Relaxed structures from a DFT study of Sb on N's site at the inversion domain boundary of the type IDB* on (10-10) in GaN (P63mc)

They can include metastable forms and reference structures, such as a clean host or a free molecule. Learned potentials proposed many of the starting structures, and made any amorphous part.

A guest at one site (Ga144N143Sb), relaxed in r2SCAN:
288
Lattice="9.551 0 0 0 10.3685 0 0 0 33.1744" pbc="T T T"
N 6.367 3.165 0.842
Ga 0.001 5.112 0.848
Ga 3.183 5.112 0.848
Ga 6.367 5.113 0.838
N -0.001 8.344 0.837
N 3.184 8.344 0.837
N 6.367 8.345 0.817
Ga 0.004 10.298 0.83
Ga 3.18 10.298 0.83
Ga 6.367 10.297 0.787
N 0.004 3.16 0.852
N 3.18 3.16 0.852
N 4.791 0.575 1.7
N 7.943 0.575 1.7
Ga 1.592 7.703 1.749
Ga 4.784 7.697 1.734
Ga 7.951 7.697 1.734
N 1.592 0.561 1.755
Ga 1.592 2.511 1.773
Ga 4.777 2.525 1.76
Ga 7.958 2.525 1.76
N 1.592 5.747 1.765
N 4.779 5.747 1.76
N 7.955 5.747 1.76
Ga 4.816 10.295 3.51
Ga 7.918 10.295 3.51
N 1.592 3.133 3.619
N 4.779 3.153 3.604
N 7.956 3.153 3.604
Ga 1.592 5.085 3.6
Ga 4.787 5.101 3.601
Ga 7.948 5.101 3.601
N 1.592 8.34 3.588
N 4.791 8.342 3.563
N 7.944 8.342 3.563
Ga 1.592 10.293 3.599
N 3.247 0.57 4.417
N 9.488 0.57 4.417
Ga 3.199 7.658 4.447
Ga 9.536 7.658 4.447
N 6.367 0.56 4.503
Ga 3.189 2.527 4.547
Ga 6.367 2.516 4.523
Ga 9.546 2.527 4.547
N 3.186 5.729 4.495
N 9.549 5.729 4.495
N 6.367 5.751 4.537
Ga 6.367 7.7 4.504
Ga 3.522 10.163 6.16
Ga 9.213 10.163 6.16
N 3.269 8.235 6.277
N 9.466 8.235 6.277
N 6.367 8.368 6.344
N 6.367 3.176 6.362
N 3.209 3.262 6.369
N 9.526 3.262 6.369
Ga 6.367 5.11 6.392
Ga 3.205 5.195 6.375
Ga 9.53 5.195 6.375
Ga 6.367 10.316 6.374
Ga 1.592 7.808 7.233
N 4.849 0.596 7.281
N 7.886 0.596 7.281
Ga 4.769 2.576 7.267
Ga 7.966 2.576 7.267
Ga 1.592 2.815 7.348
N 4.8 5.745 7.306
N 7.935 5.745 7.306
N 1.592 5.786 7.275
Ga 4.811 7.701 7.262
Ga 7.924 7.701 7.262
Sb 1.592 0.353 7.384
Ga 4.765 0.676 9.248
Ga 7.97 0.676 9.248
N 4.766 2.656 9.223
N 7.969 2.656 9.223
Ga 1.592 5.871 9.236
N 1.592 7.836 9.217
N 4.772 7.861 9.211
N 7.962 7.861 9.211
Ga 4.783 5.872 9.251
Ga 7.952 5.872 9.251
N 1.592 2.796 9.352
Ga 1.592 0.846 9.702
N 6.367 0.062 10.144
Ga 6.367 3.28 10.106
N 6.367 5.232 10.141
N 3.196 5.273 10.148
N 9.538 5.273 10.148
Ga 0.008 8.493 10.113
Ga 3.175 8.493 10.113
Ga 6.367 8.487 10.104
Ga 3.226 3.342 10.171
Ga 9.509 3.342 10.171
N 3.247 0.071 10.291
N 9.488 0.071 10.291
Ga 6.367 0.709 11.99
N 3.197 2.671 12.01
N 6.367 2.662 11.969
N 9.538 2.671 12.01
Ga 3.185 5.912 11.989
Ga 6.367 5.896 11.978
Ga 9.55 5.912 11.989
N 6.367 7.846 11.958
N 0 7.856 11.972
N 3.184 7.856 11.972
Ga 3.233 0.72 12.098
Ga 9.502 0.72 12.098
N 1.592 0.078 12.934
Ga 1.592 3.308 12.906
Ga 4.79 3.307 12.911
Ga 7.945 3.307 12.911
N 1.592 5.26 12.894
N 4.779 5.258 12.898
N 7.956 5.258 12.898
Ga 1.592 8.49 12.892
Ga 4.782 8.479 12.892
Ga 7.953 8.479 12.892
N 4.814 0.061 12.957
N 7.921 0.061 12.957
N 1.592 2.661 14.744
N 4.782 2.659 14.747
N 7.953 2.659 14.747
Ga 1.592 5.892 14.734
Ga 4.777 5.891 14.737
Ga 7.958 5.891 14.737
N 1.592 7.844 14.732
N 4.778 7.84 14.733
N 7.957 7.84 14.733
Ga 1.592 0.709 14.767
Ga 4.792 0.706 14.777
Ga 7.943 0.706 14.777
N 0 5.249 15.648
N 3.184 5.249 15.648
Ga 3.185 8.479 15.649
Ga 9.55 8.479 15.649
N 3.187 0.063 15.667
N 6.367 0.057 15.692
N 9.547 0.063 15.667
Ga 3.185 3.297 15.656
Ga 6.367 3.299 15.666
Ga 9.55 3.297 15.656
N 6.367 5.249 15.653
Ga 6.367 8.476 15.655
Ga -0.001 0.697 17.5
Ga 3.184 0.697 17.5
Ga 6.367 0.698 17.515
N -0.001 2.65 17.49
N 3.184 2.65 17.49
N 6.367 2.65 17.498
Ga 0 5.882 17.485
Ga 3.184 5.882 17.485
Ga 6.367 5.882 17.49
N -0.001 7.834 17.484
N 3.184 7.834 17.484
N 6.367 7.832 17.489
N 1.592 0.054 18.407
N 4.773 0.053 18.414
N 7.962 0.053 18.414
Ga 1.592 3.288 18.402
Ga 4.774 3.289 18.406
Ga 7.961 3.289 18.406
N 1.592 5.239 18.398
N 4.774 5.239 18.4
N 7.96 5.239 18.4
Ga 1.592 8.471 18.398
Ga 4.775 8.471 18.401
Ga 7.96 8.471 18.401
Ga 1.592 0.687 20.243
Ga 4.774 0.687 20.247
Ga 7.96 0.687 20.247
N 1.592 2.64 20.236
N 4.775 2.64 20.239
N 7.96 2.64 20.239
Ga 1.592 5.872 20.236
Ga 4.775 5.872 20.238
Ga 7.96 5.872 20.238
N 1.592 7.824 20.233
N 4.775 7.824 20.235
N 7.959 7.824 20.235
Ga 0.001 3.283 21.143
Ga 3.183 3.283 21.143
Ga 6.367 3.283 21.144
N 0 5.231 21.148
N 3.183 5.231 21.148
N 6.367 5.231 21.148
Ga 0 8.466 21.141
Ga 3.183 8.466 21.141
Ga 6.367 8.466 21.141
N 0.001 0.046 21.153
N 3.182 0.046 21.153
N 6.367 0.046 21.153
Ga 0 0.68 22.996
Ga 3.183 0.68 22.996
Ga 6.367 0.679 22.996
N 0 2.623 22.979
N 3.183 2.623 22.979
N 6.367 2.623 22.979
Ga 0 5.863 22.993
Ga 3.183 5.863 22.993
Ga 6.367 5.863 22.993
N 0 7.806 22.976
N 3.184 7.806 22.976
N 6.367 7.806 22.976
N 1.592 0.047 23.868
N 4.775 0.047 23.868
N 7.959 0.047 23.868
Ga 1.592 3.251 23.86
Ga 4.775 3.251 23.86
Ga 7.959 3.251 23.86
N 1.592 5.232 23.868
N 4.775 5.232 23.868
N 7.959 5.232 23.868
Ga 1.592 8.435 23.857
Ga 4.775 8.435 23.857
Ga 7.959 8.435 23.857
N 1.592 3.178 25.802
N 4.775 3.178 25.802
N 7.959 3.178 25.802
Ga 1.592 5.158 25.81
Ga 4.775 5.158 25.811
Ga 7.959 5.158 25.811
N 1.592 8.361 25.798
N 4.775 8.361 25.799
N 7.959 8.361 25.799
Ga 1.592 10.342 25.808
Ga 4.775 10.342 25.809
Ga 7.959 10.342 25.809
N 0.001 0.603 26.688
N 3.183 0.603 26.688
N 6.367 0.603 26.689
Ga 0 2.546 26.676
Ga 3.183 2.546 26.676
Ga 6.367 2.546 26.677
N 0 5.786 26.692
N 3.183 5.786 26.692
N 6.367 5.786 26.693
Ga 0 7.729 26.673
Ga 3.183 7.729 26.673
Ga 6.367 7.729 26.673
N 0.001 3.179 28.521
N 3.183 3.179 28.521
N 6.367 3.178 28.522
Ga 0.001 5.126 28.528
Ga 3.183 5.126 28.528
Ga 6.367 5.126 28.528
N 0.001 8.362 28.517
N 3.182 8.362 28.517
N 6.367 8.362 28.518
Ga 0.002 10.311 28.521
Ga 3.182 10.311 28.521
Ga 6.367 10.311 28.523
N 1.592 0.585 29.428
N 4.773 0.585 29.423
N 7.962 0.585 29.423
Ga 1.592 2.538 29.433
Ga 4.774 2.538 29.431
Ga 7.96 2.538 29.431
N 1.592 5.768 29.436
N 4.775 5.768 29.434
N 7.96 5.768 29.434
Ga 1.592 7.721 29.428
Ga 4.774 7.721 29.425
Ga 7.961 7.721 29.425
N 1.592 3.17 31.272
N 4.773 3.17 31.27
N 7.962 3.17 31.27
Ga 1.592 5.121 31.271
Ga 4.773 5.121 31.268
Ga 7.961 5.12 31.268
N 1.592 8.354 31.265
N 4.772 8.354 31.26
N 7.962 8.354 31.26
Ga 1.592 10.306 31.26
Ga 4.77 10.306 31.253
Ga 7.965 10.306 31.253
N 6.367 0.58 32.144
N 0.002 0.575 32.173
N 3.181 0.575 32.173
Ga 0.001 2.528 32.187
Ga 3.182 2.528 32.187
Ga 6.367 2.53 32.178
N 0 5.758 32.186
N 3.184 5.758 32.186
N 6.367 5.758 32.178
Ga 0.001 7.71 32.176
Ga 3.183 7.71 32.176
Ga 6.367 7.708 32.162

A guest at one site (Ga144N143Sb), relaxed in r2SCAN:
288
Lattice="9.551 0 0 0 10.3685 0 0 0 33.1744" pbc="T T T"
N 0 3.204 0.816
N 3.213 3.21 0.8
N 6.338 3.21 0.8
Ga 0 5.159 0.839
Ga 3.191 5.16 0.839
Ga 6.36 5.16 0.839
N 0 8.389 0.849
N 3.19 8.387 0.839
N 6.361 8.387 0.839
Ga 0 10.341 0.843
Ga 3.192 10.337 0.836
Ga 6.359 10.337 0.836
N 1.601 0.617 1.746
N 7.95 0.617 1.746
Ga 1.627 2.57 1.681
Ga 7.924 2.57 1.681
N 1.597 5.797 1.749
N 7.954 5.797 1.749
N 4.775 0.611 1.771
Ga 4.775 2.567 1.761
N 4.775 5.797 1.772
Ga 1.599 7.745 1.753
Ga 4.775 7.75 1.769
Ga 7.952 7.745 1.753
N 1.639 3.212 3.495
N 7.912 3.212 3.495
N 4.776 3.202 3.603
Ga 1.582 5.176 3.597
Ga 4.775 5.151 3.614
Ga 7.969 5.176 3.597
N 1.633 8.403 3.584
N 4.776 8.39 3.609
N 7.918 8.403 3.584
Ga 1.632 10.334 3.581
Ga 4.775 10.349 3.616
Ga 7.919 10.334 3.581
Ga 0 2.442 4.185
N 0 5.947 4.435
N 0 0.521 4.468
N 3.185 0.627 4.545
N 6.366 0.627 4.545
Ga 3.177 2.577 4.527
Ga 6.374 2.577 4.526
N 3.18 5.781 4.535
N 6.371 5.781 4.535
Ga 3.191 7.734 4.528
Ga 6.36 7.733 4.528
Ga 0 7.875 4.469
Ga 0 0.038 6.399
N 3.255 3.221 6.385
N 6.297 3.221 6.385
Sb 0 3.312 6.414
Ga 3.171 5.174 6.399
Ga 6.38 5.174 6.399
Ga 0 5.686 6.36
N 0 8.434 6.374
N 3.224 8.409 6.356
N 6.327 8.409 6.356
Ga 3.224 10.326 6.382
Ga 6.327 10.326 6.382
N 4.776 0.616 7.309
Ga 4.776 2.594 7.304
N 4.776 5.776 7.283
N 1.662 5.97 7.281
N 7.89 5.97 7.282
Ga 4.776 7.744 7.278
Ga 1.636 7.919 7.319
Ga 7.915 7.919 7.319
N 1.648 0.463 7.367
N 7.904 0.463 7.366
Ga 1.9 2.422 7.478
Ga 7.652 2.422 7.477
Ga 4.776 5.822 9.231
Ga 1.596 5.874 9.218
Ga 7.955 5.874 9.218
N 4.776 7.802 9.233
Ga 1.601 0.561 9.326
Ga 4.776 0.649 9.263
Ga 7.95 0.561 9.326
N 4.776 2.632 9.263
N 1.594 7.862 9.272
N 7.957 7.862 9.272
N 1.655 2.533 9.381
N 7.896 2.533 9.381
Ga 0 3.23 10.106
N 0 5.192 10.091
N 3.176 5.204 10.127
N 6.375 5.204 10.127
Ga 3.208 3.257 10.201
Ga 6.343 3.257 10.201
Ga 0 8.432 10.17
Ga 3.206 8.43 10.151
Ga 6.345 8.43 10.151
N 0 10.362 10.194
N 3.217 10.364 10.182
N 6.334 10.364 10.182
Ga 0 0.677 12.013
Ga 3.194 0.664 12.011
Ga 6.357 0.664 12.011
N 0 2.624 11.981
N 3.202 2.613 12.031
N 6.349 2.613 12.031
Ga 0 5.828 11.959
Ga 3.183 5.847 11.978
Ga 6.368 5.847 11.978
N 0 7.778 11.995
N 3.188 7.792 11.99
N 6.363 7.792 11.99
N 1.594 0.018 12.906
N 4.775 0.014 12.924
N 7.957 0.018 12.906
Ga 1.589 3.25 12.903
Ga 7.961 3.25 12.903
Ga 4.775 3.257 12.943
N 1.59 5.202 12.884
N 4.775 5.207 12.893
N 7.961 5.202 12.884
Ga 1.592 8.431 12.898
Ga 4.775 8.432 12.909
Ga 7.958 8.431 12.898
Ga 1.593 0.661 14.742
Ga 7.958 0.661 14.742
N 1.59 2.613 14.74
N 7.961 2.613 14.74
Ga 1.59 5.845 14.724
Ga 4.775 5.848 14.733
Ga 7.961 5.845 14.724
N 1.593 7.796 14.735
N 4.775 7.797 14.743
N 7.958 7.796 14.735
Ga 4.775 0.661 14.753
N 4.775 2.612 14.767
N 0 5.206 15.641
N 3.181 5.207 15.642
N 6.37 5.207 15.642
Ga 0 8.437 15.647
N 0 0.02 15.651
N 3.181 0.02 15.657
N 6.369 0.02 15.657
Ga 0 3.254 15.652
Ga 3.178 3.255 15.659
Ga 6.372 3.255 15.659
Ga 3.182 8.437 15.652
Ga 6.369 8.437 15.652
Ga 0 0.663 17.485
Ga 3.182 0.663 17.489
Ga 6.368 0.663 17.489
N 0 2.615 17.486
N 3.181 2.615 17.492
N 6.369 2.615 17.492
Ga 0 5.848 17.478
Ga 3.182 5.848 17.479
Ga 6.368 5.848 17.479
N 0 7.799 17.482
N 3.183 7.799 17.486
N 6.368 7.799 17.485
N 1.59 0.024 18.399
N 4.775 0.024 18.399
N 7.96 0.024 18.399
Ga 1.59 3.258 18.399
Ga 4.775 3.257 18.398
Ga 7.961 3.258 18.399
N 1.591 5.209 18.393
N 4.775 5.209 18.392
N 7.96 5.209 18.393
Ga 1.591 8.441 18.396
Ga 4.775 8.441 18.396
Ga 7.96 8.441 18.396
Ga 1.591 0.665 20.234
Ga 4.775 0.665 20.234
Ga 7.959 0.665 20.234
N 1.591 2.618 20.233
N 4.775 2.618 20.233
N 7.959 2.618 20.233
Ga 1.591 5.85 20.229
Ga 4.775 5.85 20.229
Ga 7.959 5.85 20.229
N 1.591 7.802 20.231
N 4.775 7.802 20.231
N 7.959 7.802 20.231
N 0 0.028 21.145
N 3.183 0.028 21.144
N 6.367 0.028 21.144
Ga 0 3.265 21.137
Ga 3.183 3.264 21.136
Ga 6.367 3.264 21.136
N 0 5.213 21.141
N 3.183 5.213 21.141
N 6.367 5.213 21.141
Ga 0 8.448 21.137
Ga 3.183 8.448 21.136
Ga 6.367 8.448 21.136
Ga 0 0.67 22.987
Ga 3.183 0.67 22.987
Ga 6.367 0.67 22.987
N 0 2.613 22.973
N 3.183 2.613 22.973
N 6.367 2.613 22.973
Ga 0 5.855 22.984
Ga 3.183 5.855 22.984
Ga 6.367 5.855 22.984
N 0 7.797 22.974
N 3.183 7.797 22.974
N 6.367 7.797 22.974
N 1.591 0.041 23.861
N 4.775 0.041 23.861
N 7.959 0.041 23.861
Ga 1.591 3.246 23.852
Ga 4.775 3.246 23.852
Ga 7.959 3.246 23.852
N 1.591 5.226 23.859
N 4.775 5.226 23.859
N 7.959 5.226 23.859
Ga 1.591 8.429 23.855
Ga 4.775 8.429 23.855
Ga 7.959 8.429 23.855
N 1.59 3.183 25.794
N 4.775 3.182 25.794
N 7.96 3.183 25.794
Ga 1.591 5.163 25.802
Ga 4.775 5.163 25.802
Ga 7.959 5.163 25.802
N 1.591 8.366 25.798
N 4.775 8.366 25.798
N 7.959 8.367 25.798
Ga 1.591 10.346 25.804
Ga 4.775 10.346 25.804
Ga 7.959 10.346 25.804
N 0 0.611 26.685
N 3.183 0.611 26.683
N 6.367 0.611 26.683
Ga 0 2.554 26.669
Ga 3.182 2.554 26.666
Ga 6.368 2.554 26.666
N 0 5.795 26.684
N 3.183 5.795 26.682
N 6.367 5.795 26.682
Ga 0 7.738 26.674
Ga 3.183 7.738 26.672
Ga 6.367 7.738 26.673
N 0 3.196 28.511
N 3.181 3.196 28.506
N 6.369 3.196 28.506
Ga 0 5.145 28.523
Ga 3.182 5.145 28.52
Ga 6.368 5.145 28.52
N 0 8.38 28.518
N 3.182 8.38 28.516
N 6.368 8.38 28.516
Ga 0 10.328 28.524
Ga 3.182 10.328 28.521
Ga 6.368 10.328 28.521
N 1.592 0.606 29.429
N 4.775 0.605 29.423
N 7.958 0.606 29.429
Ga 1.592 2.559 29.42
Ga 4.775 2.558 29.408
Ga 7.958 2.559 29.42
N 1.592 5.791 29.428
N 4.775 5.792 29.423
N 7.958 5.791 29.428
Ga 1.591 7.743 29.43
Ga 4.775 7.743 29.425
Ga 7.959 7.743 29.43
N 4.775 3.203 31.234
N 1.594 3.201 31.254
N 7.956 3.201 31.254
Ga 1.593 5.153 31.265
Ga 4.775 5.154 31.258
Ga 7.958 5.153 31.265
N 1.592 8.385 31.268
N 4.775 8.384 31.26
N 7.959 8.385 31.268
Ga 1.592 10.336 31.266
Ga 4.775 10.334 31.258
Ga 7.958 10.336 31.266
N 0 0.609 32.178
N 3.188 0.609 32.174
N 6.363 0.609 32.174
Ga 0 2.562 32.16
Ga 3.195 2.562 32.152
Ga 6.355 2.562 32.152
N 0 5.796 32.176
N 3.187 5.796 32.176
N 6.364 5.796 32.176
Ga 0 7.747 32.184
Ga 3.186 7.746 32.179
Ga 6.364 7.746 32.179

A guest at one site (Ga144N143Sb), relaxed in r2SCAN:
288
Lattice="9.551 0 0 0 10.3685 0 0 0 33.1744" pbc="T T T"
N 3.191 3.182 0.837
N 6.36 3.183 0.837
Ga 0 5.121 0.842
Ga 3.193 5.129 0.84
Ga 6.358 5.129 0.84
N 0 8.379 0.84
N 3.197 8.369 0.822
N 6.354 8.369 0.822
Ga 0 10.331 0.843
Ga 3.223 10.322 0.759
Ga 6.328 10.322 0.759
N 0 3.168 0.858
N 1.657 0.596 1.664
N 4.775 0.587 1.745
N 7.893 0.596 1.664
N 1.594 5.78 1.731
N 7.956 5.78 1.731
Ga 1.6 7.709 1.714
Ga 7.95 7.709 1.714
Ga 4.775 2.545 1.767
Ga 1.603 2.558 1.781
Ga 7.948 2.558 1.781
N 4.775 5.773 1.779
Ga 4.775 7.725 1.762
Ga 1.878 10.188 3.426
Ga 7.673 10.188 3.426
N 4.775 3.177 3.611
N 1.655 3.324 3.578
N 7.896 3.324 3.578
Ga 4.775 5.121 3.621
Ga 1.634 5.252 3.597
Ga 7.917 5.252 3.597
N 1.653 8.262 3.571
N 7.898 8.262 3.571
N 4.775 8.371 3.602
Ga 4.776 10.327 3.601
N 3.255 0.597 4.544
N 6.296 0.597 4.544
Ga 3.173 2.552 4.526
Ga 6.378 2.552 4.526
Ga 0 3.022 4.544
Ga 0 7.787 4.54
Sb 0 0.641 4.609
N 0 5.802 4.558
N 3.216 5.775 4.575
N 6.335 5.775 4.575
Ga 3.221 7.702 4.552
Ga 6.33 7.702 4.552
N 3.174 3.167 6.388
N 6.377 3.167 6.388
Ga 3.192 5.114 6.415
Ga 6.359 5.114 6.415
N 3.187 8.383 6.382
N 6.363 8.383 6.382
Ga 3.178 10.33 6.407
Ga 6.372 10.33 6.407
N 0 3.321 6.484
Ga 0 5.242 6.47
N 0 8.263 6.473
Ga 0 10.166 6.842
N 4.775 0.572 7.304
Ga 4.775 2.546 7.277
Ga 1.578 2.563 7.307
Ga 7.973 2.563 7.307
N 1.633 5.765 7.326
N 4.775 5.764 7.301
N 7.918 5.765 7.326
Ga 1.638 7.718 7.31
Ga 7.913 7.718 7.31
Ga 4.775 7.754 7.284
N 1.651 0.565 7.438
N 7.9 0.565 7.438
N 4.775 2.642 9.231
Ga 4.775 5.849 9.248
N 4.775 7.831 9.232
Ga 1.629 0.696 9.349
Ga 4.775 0.659 9.255
Ga 7.922 0.696 9.349
N 1.593 2.667 9.264
N 7.958 2.667 9.264
Ga 1.6 5.844 9.272
Ga 7.951 5.844 9.272
N 1.599 7.83 9.255
N 7.952 7.83 9.255
Ga 0 3.287 10.139
Ga 3.195 3.28 10.13
Ga 6.356 3.28 10.13
N 0 5.229 10.148
Ga 0 8.462 10.128
Ga 3.19 8.459 10.134
Ga 6.361 8.459 10.134
N 0 0.042 10.166
N 3.211 0.031 10.19
N 6.34 0.031 10.19
N 3.194 5.222 10.151
N 6.357 5.222 10.151
Ga 0 0.689 12.005
Ga 3.197 0.69 12.014
Ga 6.354 0.69 12.014
N 0 2.639 11.982
N 3.188 2.639 11.979
N 6.363 2.639 11.979
Ga 0 5.877 11.987
Ga 3.187 5.873 11.988
Ga 6.363 5.873 11.988
N 0 7.825 11.976
N 3.187 7.82 11.98
N 6.364 7.82 11.98
N 1.595 0.044 12.903
N 4.775 0.04 12.925
N 7.956 0.044 12.903
Ga 1.594 3.276 12.891
Ga 4.775 3.277 12.897
Ga 7.957 3.276 12.891
N 1.592 5.229 12.891
N 4.775 5.228 12.899
N 7.959 5.229 12.891
Ga 1.593 8.459 12.89
Ga 4.775 8.457 12.898
Ga 7.957 8.459 12.89
Ga 1.592 0.684 14.737
Ga 7.959 0.684 14.737
N 1.593 2.636 14.729
N 4.775 2.636 14.734
N 7.958 2.636 14.729
Ga 1.592 5.867 14.728
Ga 4.775 5.867 14.734
Ga 7.959 5.867 14.728
N 1.592 7.819 14.727
N 4.775 7.818 14.734
N 7.959 7.819 14.727
Ga 4.775 0.684 14.75
N 0 0.041 15.646
Ga 0 3.274 15.641
Ga 3.183 3.275 15.645
Ga 6.368 3.275 15.645
N 0 5.226 15.64
N 3.182 5.226 15.643
N 6.368 5.226 15.643
Ga 0 8.458 15.641
Ga 3.183 8.458 15.644
Ga 6.368 8.458 15.644
N 3.181 0.041 15.652
N 6.37 0.041 15.652
Ga 0 0.68 17.48
Ga 3.182 0.68 17.484
Ga 6.368 0.68 17.484
N 0 2.632 17.477
N 3.183 2.632 17.479
N 6.368 2.632 17.479
Ga 0 5.864 17.476
Ga 3.183 5.864 17.478
Ga 6.368 5.864 17.478
N 0 7.816 17.476
N 3.183 7.816 17.478
N 6.368 7.816 17.478
N 1.591 0.039 18.393
N 4.775 0.039 18.393
N 7.96 0.039 18.393
Ga 1.591 3.272 18.39
Ga 4.775 3.272 18.391
Ga 7.96 3.272 18.39
N 1.591 5.224 18.39
N 4.775 5.224 18.39
N 7.96 5.224 18.39
Ga 1.591 8.456 18.39
Ga 4.775 8.456 18.39
Ga 7.96 8.456 18.39
Ga 1.591 0.676 20.228
Ga 4.775 0.676 20.228
Ga 7.959 0.676 20.228
N 1.592 2.629 20.225
N 4.775 2.629 20.226
N 7.959 2.629 20.225
Ga 1.592 5.86 20.226
Ga 4.775 5.86 20.227
Ga 7.959 5.86 20.226
N 1.592 7.813 20.224
N 4.775 7.813 20.224
N 7.959 7.813 20.224
N 0 0.037 21.137
N 3.183 0.037 21.137
N 6.367 0.037 21.137
Ga 0 3.273 21.131
Ga 3.183 3.273 21.131
Ga 6.367 3.273 21.131
N 0 5.221 21.137
N 3.183 5.221 21.137
N 6.367 5.221 21.137
Ga 0 8.457 21.13
Ga 3.183 8.457 21.13
Ga 6.367 8.457 21.13
Ga 0 0.675 22.979
Ga 3.183 0.675 22.98
Ga 6.367 0.674 22.98
N 0 2.618 22.967
N 3.183 2.618 22.968
N 6.367 2.618 22.968
Ga 0 5.858 22.981
Ga 3.184 5.858 22.981
Ga 6.367 5.858 22.981
N 0 7.801 22.965
N 3.184 7.801 22.966
N 6.367 7.801 22.966
Ga 1.591 3.248 23.849
Ga 4.775 3.248 23.85
Ga 7.959 3.248 23.849
Ga 1.591 8.431 23.846
Ga 4.775 8.432 23.847
Ga 7.959 8.431 23.846
N 1.591 0.043 23.852
N 4.775 0.044 23.853
N 7.96 0.043 23.852
N 1.591 5.229 23.857
N 4.775 5.229 23.857
N 7.959 5.229 23.857
N 1.591 3.181 25.792
N 4.775 3.181 25.793
N 7.96 3.181 25.792
Ga 1.591 5.161 25.8
Ga 4.775 5.161 25.8
Ga 7.96 5.161 25.8
N 1.591 8.364 25.788
N 4.775 8.364 25.79
N 7.96 8.364 25.788
Ga 1.59 10.345 25.793
Ga 4.775 10.346 25.795
Ga 7.961 10.345 25.793
N 0 0.607 26.675
N 3.181 0.608 26.67
N 6.37 0.608 26.67
Ga 0 2.551 26.668
Ga 3.182 2.551 26.666
Ga 6.369 2.551 26.666
N 0 5.791 26.683
N 3.183 5.791 26.681
N 6.368 5.791 26.681
Ga 0 7.734 26.666
Ga 3.182 7.734 26.663
Ga 6.369 7.734 26.663
N 0 3.188 28.513
N 3.18 3.188 28.511
N 6.37 3.188 28.511
Ga 0 5.136 28.521
Ga 3.181 5.135 28.518
Ga 6.369 5.135 28.518
N 0 8.371 28.51
N 3.181 8.371 28.506
N 6.37 8.371 28.506
Ga 0 10.32 28.511
Ga 3.178 10.32 28.504
Ga 6.373 10.32 28.504
N 1.59 0.596 29.416
N 4.775 0.599 29.388
N 7.961 0.596 29.416
Ga 1.59 2.549 29.427
Ga 7.96 2.549 29.427
Ga 4.775 2.551 29.417
N 1.592 5.779 29.429
N 4.775 5.779 29.42
N 7.959 5.779 29.429
Ga 1.591 7.732 29.422
Ga 4.775 7.73 29.41
Ga 7.96 7.732 29.422
N 4.775 8.368 31.244
Ga 4.775 10.319 31.208
N 1.589 3.185 31.267
N 4.775 3.189 31.253
N 7.962 3.185 31.267
Ga 1.591 5.137 31.266
Ga 4.775 5.137 31.256
Ga 7.96 5.137 31.266
N 1.592 8.369 31.26
N 7.959 8.369 31.26
Ga 1.588 10.322 31.251
Ga 7.963 10.322 31.251
N 3.2 0.599 32.12
N 6.351 0.599 32.12
N 0 0.59 32.171
Ga 0 2.541 32.187
Ga 3.187 2.55 32.172
Ga 6.364 2.55 32.172
N 0 5.776 32.183
N 3.188 5.774 32.177
N 6.363 5.774 32.177
Ga 0 7.731 32.176
Ga 3.19 7.724 32.163
Ga 6.361 7.724 32.163
